Relaxed surfaces of FeV5Lu6O24 (I-4m2)

Miller indices refer to the conventional cell with roughly a = 7.0 Å, c = 18.7 Å. A slab's termination, or an adsorbate's site, needn't be the most stable one. Unless it was free, the lattice is the bulk crystal's, which may come from another functional.

A (100) slab with H added as an adsorbate (3 Fe, 1 H, 18 Lu, 72 O and 15 V atoms, net moment 10 μB), relaxed in r2SCAN+U with the first 36 atoms held:
109
Lattice="7.0018 0 0 0 18.7035 0 0 0 24.8653" pbc="T T F"
O 3.498 0.346 6.429
O 3.496 6.616 6.423
O 6.999 7.428 6.435
O 3.496 12.821 6.427
O 6.999 13.638 6.425
O 6.997 1.195 6.487
O 2.202 2.692 7.53
O 4.794 2.689 7.535
O 2.204 15.163 7.537
O 4.792 15.16 7.539
Fe 6.998 0.002 7.621
V 3.497 1.539 7.592
O 1.298 5.115 7.567
O 5.698 5.112 7.562
V 6.998 6.26 7.613
V 3.497 7.768 7.617
O 2.199 8.922 7.591
O 4.794 8.925 7.585
O 1.298 11.328 7.565
O 5.695 11.332 7.565
V 6.998 12.48 7.609
V 3.497 14.005 7.589
O 1.239 17.507 7.588
O 5.756 17.506 7.59
Lu 3.498 4.713 7.747
Lu 6.999 3.089 7.773
Lu 6.997 9.317 7.759
Lu 3.497 10.939 7.781
Lu 6.999 15.536 7.756
Lu 3.498 17.189 7.753
O 3.495 0.501 8.985
O 7.001 1.137 8.953
O 3.501 6.704 8.985
O 6.995 7.307 9.002
O 3.496 12.971 8.985
O 6.999 13.525 8.994
O 7.001 3.577 9.882
O 3.497 4.208 9.868
O 6.99 9.8 9.884
O 3.499 10.533 9.94
O 6.993 16.021 9.899
O 3.49 16.701 9.866
Lu 3.492 0.032 11.174
Lu 0.003 1.522 11.208
O 2.189 2.022 11.178
O 4.812 2.033 11.186
V 3.498 3.113 11.179
V 6.994 4.69 11.176
O 1.303 5.775 11.181
O 5.686 5.779 11.174
Lu 3.495 6.253 11.179
Lu 6.998 7.783 11.182
O 2.245 8.211 11.179
O 4.746 8.214 11.186
Fe 3.495 9.359 11.176
V 6.996 10.916 11.183
O 1.297 12.005 11.174
O 5.689 12.002 11.195
Lu 3.49 12.504 11.173
Lu 6.982 14.001 11.186
O 2.169 14.526 11.192
O 4.793 14.501 11.161
V 3.49 15.592 11.168
V 6.982 17.131 11.199
O 1.303 18.206 11.204
O 5.687 18.238 11.177
O 3.493 10.524 12.416
O 6.984 3.595 12.478
O 3.491 4.213 12.486
O 0.008 9.799 12.482
O 6.911 16.03 12.506
O 3.521 16.697 12.474
O 3.523 0.476 13.376
O 0.059 1.161 13.418
O 3.493 6.699 13.378
O 6.999 7.305 13.368
O 3.488 12.946 13.369
O 0.035 13.521 13.38
Lu 6.973 3.104 14.606
Lu 3.484 4.707 14.609
Lu 0.004 9.31 14.605
Lu 3.516 10.921 14.578
Lu 0.02 15.513 14.635
Lu 3.393 17.148 14.577
O 1.233 17.43 14.608
V 3.498 7.762 14.746
O 4.801 15.173 14.726
Fe 0.132 0.116 14.828
V 3.482 1.532 14.758
O 2.189 2.676 14.785
O 4.758 2.698 14.818
O 1.287 5.111 14.817
O 5.681 5.125 14.805
V 6.991 6.261 14.759
O 2.204 8.922 14.77
O 4.798 8.919 14.777
O 1.323 11.334 14.832
O 5.722 11.316 14.771
V 0.015 12.47 14.762
V 3.534 13.982 14.757
O 2.21 15.098 14.863
O 5.686 17.568 15.335
O 3.427 0.335 15.933
O 3.488 6.615 15.942
O 6.995 7.433 15.935
O 3.589 12.809 15.928
O 6.98 13.631 15.95
O 6.918 1.345 15.957
H 5.393 17.972 16.168

A (100) slab with H added as an adsorbate (3 Fe, 1 H, 18 Lu, 72 O and 15 V atoms, net moment 10 μB), relaxed in r2SCAN+U with the first 36 atoms held:
109
Lattice="7.0018 0 0 0 18.7035 0 0 0 24.8653" pbc="T T F"
O 3.498 0.346 6.429
O 3.496 6.616 6.423
O 6.999 7.428 6.435
O 3.496 12.821 6.427
O 6.999 13.638 6.425
O 6.997 1.195 6.487
O 2.202 2.692 7.53
O 4.794 2.689 7.535
O 2.204 15.163 7.537
O 4.792 15.16 7.539
Fe 6.998 0.002 7.621
V 3.497 1.539 7.592
O 1.298 5.115 7.567
O 5.698 5.112 7.562
V 6.998 6.26 7.613
V 3.497 7.768 7.617
O 2.199 8.922 7.591
O 4.794 8.925 7.585
O 1.298 11.328 7.565
O 5.695 11.332 7.565
V 6.998 12.48 7.609
V 3.497 14.005 7.589
O 1.239 17.507 7.588
O 5.756 17.506 7.59
Lu 3.498 4.713 7.747
Lu 6.999 3.089 7.773
Lu 6.997 9.317 7.759
Lu 3.497 10.939 7.781
Lu 6.999 15.536 7.756
Lu 3.498 17.189 7.753
O 3.495 0.501 8.985
O 7.001 1.137 8.953
O 3.501 6.704 8.985
O 6.995 7.307 9.002
O 3.496 12.971 8.985
O 6.999 13.525 8.994
O 6.993 3.582 9.884
O 3.492 4.212 9.871
O 0.007 9.802 9.883
O 3.498 10.535 9.941
O 0.008 16.025 9.886
O 3.483 16.706 9.875
Lu 3.492 0.031 11.177
Lu 6.982 1.522 11.2
O 2.177 2.036 11.197
O 4.8 2.024 11.17
V 3.494 3.114 11.18
V 0.008 4.694 11.177
O 1.317 5.777 11.171
O 5.7 5.779 11.188
Lu 3.508 6.257 11.178
Lu 0.003 7.791 11.181
O 2.254 8.214 11.188
O 4.755 8.215 11.18
Fe 3.504 9.362 11.178
V 0 10.921 11.181
O 1.306 12.004 11.19
O 5.697 12.007 11.167
Lu 3.504 12.512 11.18
Lu 0 14.004 11.182
O 2.191 14.504 11.179
O 4.813 14.532 11.185
V 3.49 15.599 11.182
V 6.998 17.132 11.186
O 1.294 18.241 11.201
O 5.678 18.208 11.179
O 3.502 10.529 12.418
O 0.025 3.594 12.481
O 3.525 4.21 12.492
O 6.993 9.801 12.479
O 0.026 16.021 12.483
O 3.462 16.702 12.49
O 3.492 0.497 13.381
O 6.865 1.162 13.409
O 3.512 6.701 13.38
O 0.02 7.308 13.363
O 3.551 12.952 13.376
O 6.961 13.515 13.369
Lu 0.047 3.103 14.584
Lu 3.536 4.724 14.61
Lu 0.011 9.323 14.602
Lu 3.505 10.934 14.582
Lu 6.976 15.534 14.617
Lu 3.486 17.168 14.61
O 5.723 17.503 14.607
V 0.023 6.262 14.749
V 3.513 7.767 14.748
Fe 0.024 18.657 14.695
V 3.55 1.543 14.76
O 2.279 2.724 14.79
O 1.331 5.121 14.805
O 5.733 5.1 14.794
O 2.213 8.92 14.788
O 4.812 8.915 14.767
O 1.301 11.325 14.772
O 5.703 11.316 14.824
V 6.997 12.474 14.755
V 3.499 13.985 14.773
O 2.184 15.1 14.75
O 4.871 2.653 14.881
O 4.769 15.171 14.891
O 1.238 17.436 15.007
O 3.469 0.369 15.948
O 3.531 6.613 15.942
O 0.011 7.423 15.932
O 3.465 12.799 15.936
O 7.001 13.628 15.943
O 0.291 1.284 16.003
H 1.107 1.13 16.499

A (100) slab with H added as an adsorbate (3 Fe, 1 H, 18 Lu, 72 O and 15 V atoms, net moment 10 μB), relaxed in r2SCAN+U with the first 36 atoms held:
109
Lattice="7.0018 0 0 0 18.7035 0 0 0 24.8653" pbc="T T F"
O 3.498 0.346 6.429
O 3.496 6.616 6.423
O 6.999 7.428 6.435
O 3.496 12.821 6.427
O 6.999 13.638 6.425
O 6.997 1.195 6.487
O 2.202 2.692 7.53
O 4.794 2.689 7.535
O 2.204 15.163 7.537
O 4.792 15.16 7.539
Fe 6.998 0.002 7.621
V 3.497 1.539 7.592
O 1.298 5.115 7.567
O 5.698 5.112 7.562
V 6.998 6.26 7.613
V 3.497 7.768 7.617
O 2.199 8.922 7.591
O 4.794 8.925 7.585
O 1.298 11.328 7.565
O 5.695 11.332 7.565
V 6.998 12.48 7.609
V 3.497 14.005 7.589
O 1.239 17.507 7.588
O 5.756 17.506 7.59
Lu 3.498 4.713 7.747
Lu 6.999 3.089 7.773
Lu 6.997 9.317 7.759
Lu 3.497 10.939 7.781
Lu 6.999 15.536 7.756
Lu 3.498 17.189 7.753
O 3.495 0.501 8.985
O 7.001 1.137 8.953
O 3.501 6.704 8.985
O 6.995 7.307 9.002
O 3.496 12.971 8.985
O 6.999 13.525 8.994
O 6.992 3.581 9.884
O 3.494 4.212 9.871
O 0.007 9.802 9.883
O 3.499 10.535 9.942
O 0.009 16.025 9.886
O 3.484 16.705 9.876
Lu 3.492 0.031 11.178
Lu 6.983 1.523 11.202
O 2.177 2.037 11.192
O 4.8 2.024 11.169
V 3.494 3.114 11.18
V 0.007 4.694 11.176
O 1.317 5.778 11.168
O 5.699 5.779 11.186
Lu 3.508 6.258 11.178
Lu 0.003 7.791 11.179
O 2.254 8.214 11.186
O 4.755 8.215 11.179
Fe 3.504 9.362 11.178
V 0.001 10.92 11.181
O 1.307 12.004 11.191
O 5.698 12.006 11.17
Lu 3.505 12.512 11.18
Lu 0.002 14.005 11.183
O 2.193 14.504 11.18
O 4.815 14.533 11.186
V 3.492 15.6 11.182
V 6.999 17.133 11.185
O 1.295 18.241 11.199
O 5.679 18.209 11.18
O 3.503 10.528 12.417
O 0.024 3.597 12.481
O 3.521 4.21 12.492
O 6.994 9.8 12.479
O 0.03 16.022 12.482
O 3.464 16.703 12.491
O 3.485 0.499 13.379
O 6.88 1.164 13.41
O 3.513 6.702 13.379
O 0.021 7.306 13.364
O 3.557 12.953 13.376
O 6.963 13.516 13.369
Lu 0.042 3.108 14.586
Lu 3.533 4.723 14.611
Lu 0.012 9.323 14.603
Lu 3.508 10.934 14.581
Lu 6.979 15.534 14.616
Lu 3.49 17.167 14.61
O 5.728 17.505 14.596
V 3.514 7.767 14.747
O 2.188 15.1 14.745
Fe 0.03 18.655 14.695
V 3.545 1.543 14.761
O 2.27 2.72 14.802
O 1.329 5.123 14.807
O 5.731 5.106 14.799
V 0.023 6.265 14.753
O 2.216 8.922 14.785
O 4.812 8.917 14.766
O 1.304 11.327 14.771
O 5.705 11.318 14.824
V 7 12.475 14.755
V 3.503 13.986 14.772
O 4.863 2.66 14.868
O 4.772 15.174 14.893
O 1.241 17.435 15.021
O 3.483 0.366 15.946
O 3.529 6.615 15.941
O 0.013 7.431 15.933
O 3.468 12.801 15.936
O 0.003 13.629 15.942
O 0.259 1.296 16.006
H 1.036 1.14 16.556

A (100) slab (3 Fe, 18 Lu, 72 O and 15 V atoms, net moment 9 μB), relaxed in r2SCAN+U with the first 36 atoms held:
108
Lattice="7.0018 0 0 0 18.7035 0 0 0 24.8653" pbc="T T F"
O 3.498 0.346 6.429
O 3.496 6.616 6.423
O 6.999 7.428 6.435
O 3.496 12.821 6.427
O 6.999 13.638 6.425
O 6.997 1.195 6.487
O 2.202 2.692 7.53
O 4.794 2.689 7.535
O 2.204 15.163 7.537
O 4.792 15.16 7.539
Fe 6.998 0.002 7.621
V 3.497 1.539 7.592
O 1.298 5.115 7.567
O 5.698 5.112 7.562
V 6.998 6.26 7.613
V 3.497 7.768 7.617
O 2.199 8.922 7.591
O 4.794 8.925 7.585
O 1.298 11.328 7.565
O 5.695 11.332 7.565
V 6.998 12.48 7.609
V 3.497 14.005 7.589
O 1.239 17.507 7.588
O 5.756 17.506 7.59
Lu 3.498 4.713 7.747
Lu 6.999 3.089 7.773
Lu 6.997 9.317 7.759
Lu 3.497 10.939 7.781
Lu 6.999 15.536 7.756
Lu 3.498 17.189 7.753
O 3.495 0.501 8.985
O 7.001 1.137 8.953
O 3.501 6.704 8.985
O 6.995 7.307 9.002
O 3.496 12.971 8.985
O 6.999 13.525 8.994
O 6.998 3.581 9.883
O 3.499 4.21 9.871
O 7 9.802 9.883
O 3.499 10.535 9.944
O 7.001 16.026 9.883
O 3.496 16.706 9.874
Lu 3.498 0.034 11.182
Lu 6.999 1.52 11.181
O 2.185 2.031 11.18
O 4.811 2.03 11.183
V 3.498 3.114 11.182
V 6.999 4.689 11.182
O 1.307 5.774 11.18
O 5.69 5.773 11.184
Lu 3.498 6.258 11.182
Lu 6.999 7.79 11.182
O 2.248 8.217 11.181
O 4.749 8.216 11.182
Fe 3.499 9.364 11.182
V 6.999 10.921 11.181
O 1.303 12.007 11.183
O 5.694 12.007 11.18
Lu 3.499 12.515 11.181
Lu 7 14.005 11.181
O 2.187 14.521 11.184
O 4.81 14.522 11.179
V 3.499 15.602 11.181
V 6.999 17.135 11.181
O 1.306 18.227 11.183
O 5.691 18.227 11.18
O 3.498 10.535 12.419
O 7.001 3.581 12.48
O 3.497 4.21 12.492
O 6.998 9.803 12.48
O 6.998 16.026 12.479
O 3.501 16.706 12.489
O 3.494 0.501 13.378
O 6.997 1.137 13.41
O 3.496 6.704 13.378
O 7 7.308 13.362
O 3.505 12.972 13.377
O 6.995 13.526 13.368
Lu 6.997 3.089 14.591
Lu 3.497 4.713 14.616
Lu 6.999 9.317 14.605
Lu 3.499 10.938 14.582
Lu 6.998 15.536 14.607
Lu 3.494 17.189 14.61
Fe 6.999 0.002 14.743
V 3.497 7.768 14.746
V 3.496 1.54 14.771
O 2.2 2.69 14.833
O 4.792 2.691 14.83
O 1.297 5.114 14.8
O 5.697 5.114 14.797
V 6.998 6.261 14.75
O 2.2 8.925 14.777
O 4.795 8.923 14.773
O 1.3 11.332 14.794
O 5.698 11.329 14.8
V 6.999 12.479 14.754
V 3.5 14.004 14.774
O 2.203 15.157 14.821
O 4.792 15.166 14.83
O 1.239 17.502 14.777
O 5.756 17.511 14.77
O 3.498 0.345 15.933
O 6.996 1.195 15.877
O 3.498 6.616 15.939
O 6.997 7.429 15.929
O 3.498 12.821 15.936
O 7 13.637 15.938
